Relaxed structures from a DFT study of an interstitial O2 molecule in amorphous InGaZnO4 (cooled at 3 K/ps)

They can include metastable forms and reference structures, such as a clean host or a free molecule. Learned potentials proposed many of the starting structures, and made any amorphous part.

A periodic cell (Ga24In24O98Zn24, charge -2), relaxed in HSE06:
170
Lattice="12.9457 0 0 0 12.9457 0 0 0 12.9457" pbc="T T T"
O 2.26 6.339 0.096
Zn 3.345 7.957 0.109
In 11.18 8.393 0.137
Zn 1.057 2.404 0.219
O 5.581 1.24 0.303
O 5.228 7.839 0.31
O 12.443 6.627 0.56
O 5.164 4.387 0.759
O 9.527 7.388 0.752
Ga 9.79 0.541 0.904
In 2.504 10.559 0.852
Ga 12.047 4.818 0.982
Zn 12.465 11.487 1.049
Ga 5.349 12.462 1.133
O 7.692 9.934 1.299
Zn 7.104 2.103 1.4
In 6.374 5.91 1.409
O 12.298 9.537 1.393
In 4.279 2.538 1.54
Ga 9.449 3.76 1.533
Zn 5.868 9.251 1.619
O 4.544 10.811 1.693
O 10.965 12.444 1.814
Ga 8.678 8.518 1.891
O 1.062 1.868 2.042
O 9.06 1.948 2.024
O 7.919 4.58 2.035
In 1.192 6.818 1.967
O 2.453 8.638 1.995
O 1.308 11.721 2.045
O 0.592 4.84 2.186
O 7.128 7.618 2.305
O 4.117 0.551 2.376
O 10.979 4.215 2.381
O 6.733 0.075 2.499
Zn 2.174 0.46 2.693
O 6.006 2.614 2.976
Ga 1.218 3.374 3.055
O 3.095 3.502 3.062
O 3.006 6.291 3.062
Ga 11.896 9.142 3.115
O 9.969 9.026 3.183
O 7.899 12.476 3.183
O 12.822 7.598 3.445
O 5.668 5.64 3.503
O 4.952 8.757 3.546
Ga 3.259 8.053 3.586
Zn 4.556 10.686 3.702
Zn 11.099 12.163 3.669
Ga 3.963 4.93 3.829
Ga 5.543 0.959 3.898
Zn 8.605 1.494 3.926
In 7.476 4.469 4.045
Zn 1.119 11.277 4.005
O 12.28 10.621 4.092
Zn 11.308 4.1 4.304
In 6.572 7.552 4.336
O 0.131 3.215 4.546
O 8.383 6.393 4.483
O 1.632 0.179 4.634
O 2.848 10.662 4.733
O 5.294 12.085 4.734
O 9.311 3.331 4.763
Ga 9.319 9.679 4.81
O 7.517 9.402 4.963
O 9.594 11.491 4.994
O 11.509 0.482 5.119
O 7.127 1.113 5.105
O 4.19 1.512 5.089
O 2.343 7.855 5.143
O 11.363 5.837 5.342
Zn 7.291 11.997 5.251
In 0.35 6.997 5.356
O 3.909 4.548 5.634
In 0.362 1.496 5.68
Ga 9.712 6.648 5.688
In 3.407 12.604 5.805
O 6.756 4.199 5.895
O 10.029 8.467 6.029
Ga 3.709 2.819 6.272
O 5.967 7.398 6.299
Ga 10.578 12.379 6.321
In 2.119 9.517 6.401
Zn 6.603 2.338 6.452
Ga 9.278 3.715 6.621
O 0.219 8.682 6.557
O 2.106 2.165 6.852
In 5.446 5.47 6.862
O 0.796 5.706 6.924
In 7.024 9.161 7.024
O 9.134 5.528 7.089
O 7.517 11.318 7.085
O 11.055 3.514 7.151
O 1.926 11.465 7.175
Zn 11.86 5.264 7.332
O 11.461 11.09 7.262
O 9.926 0.526 7.624
O 5.041 2.592 7.579
O 8.165 2.641 7.604
In 11.432 9.011 7.589
O 4.378 12.784 7.739
O 12.85 1.006 7.762
O 3.009 8.461 7.968
In 2.022 6.612 8.234
O 11.374 6.966 8.206
O 5.529 9.876 8.214
Zn 11.157 1.955 8.27
O 3.819 5.614 8.262
Zn 6.084 11.752 8.294
In 0.088 11.869 8.364
O 8.02 8.135 8.525
In 1.575 1.786 8.848
O 6.424 5.403 8.799
Zn 3.096 11.722 8.751
Ga 4.927 1.388 9.026
In 8.381 6.054 8.958
Ga 4.349 8.915 9.141
Ga 7.72 2.815 9.332
In 9.341 12.507 9.306
O 0.258 10.047 9.394
O 10.466 9.238 9.464
Ga 4.871 5.76 9.726
O 1.592 12.65 9.651
O 3.369 1.704 9.866
O 1.334 3.568 9.912
Ga 8.666 9.135 9.93
O 8.69 4.191 10.047
Ga 11.202 7.149 10.002
O 11.339 12.38 10.002
O 5.733 12.819 9.955
O 1.87 7.301 10.146
O 3.563 10.341 10.063
O 8.315 11 10.149
O 8.581 1.314 10.218
O 6.129 2.479 10.168
O 11.38 2.606 10.159
O 5.033 7.565 10.291
Zn 1.736 9.308 10.404
O 12.255 5.612 10.478
O 9.464 6.892 10.568
Ga 12.656 3.831 10.719
In 11.687 10.42 10.837
Zn 3.067 3.207 10.953
O 4.441 4.687 11.115
Zn 4.581 11.617 11.224
Zn 11.821 0.835 11.282
O 12.165 8.187 11.255
O 7.531 8.891 11.41
In 9.615 2.924 11.483
Ga 1.492 12.571 11.522
In 6.901 0.819 11.594
O 0.716 1.261 11.673
In 0.687 6.659 11.68
Ga 6.263 7.659 11.721
Zn 6.216 3.985 11.894
O 0.106 11.482 12.141
O 7.012 6.002 12.218
Zn 9.008 6.093 12.296
O 2.138 9.191 12.297
O 10.188 10.086 12.265
In 8.128 10.78 12.401
O 3.038 12.107 12.379
O 7.675 2.802 12.521
O 6.055 11.68 12.467
O 12.891 3.908 12.555
O 10.703 1.584 12.659
O 8.458 12.809 12.798
O 2.918 3.046 12.908
O 10.063 4.512 12.876
Zn 3.48 4.932 12.932
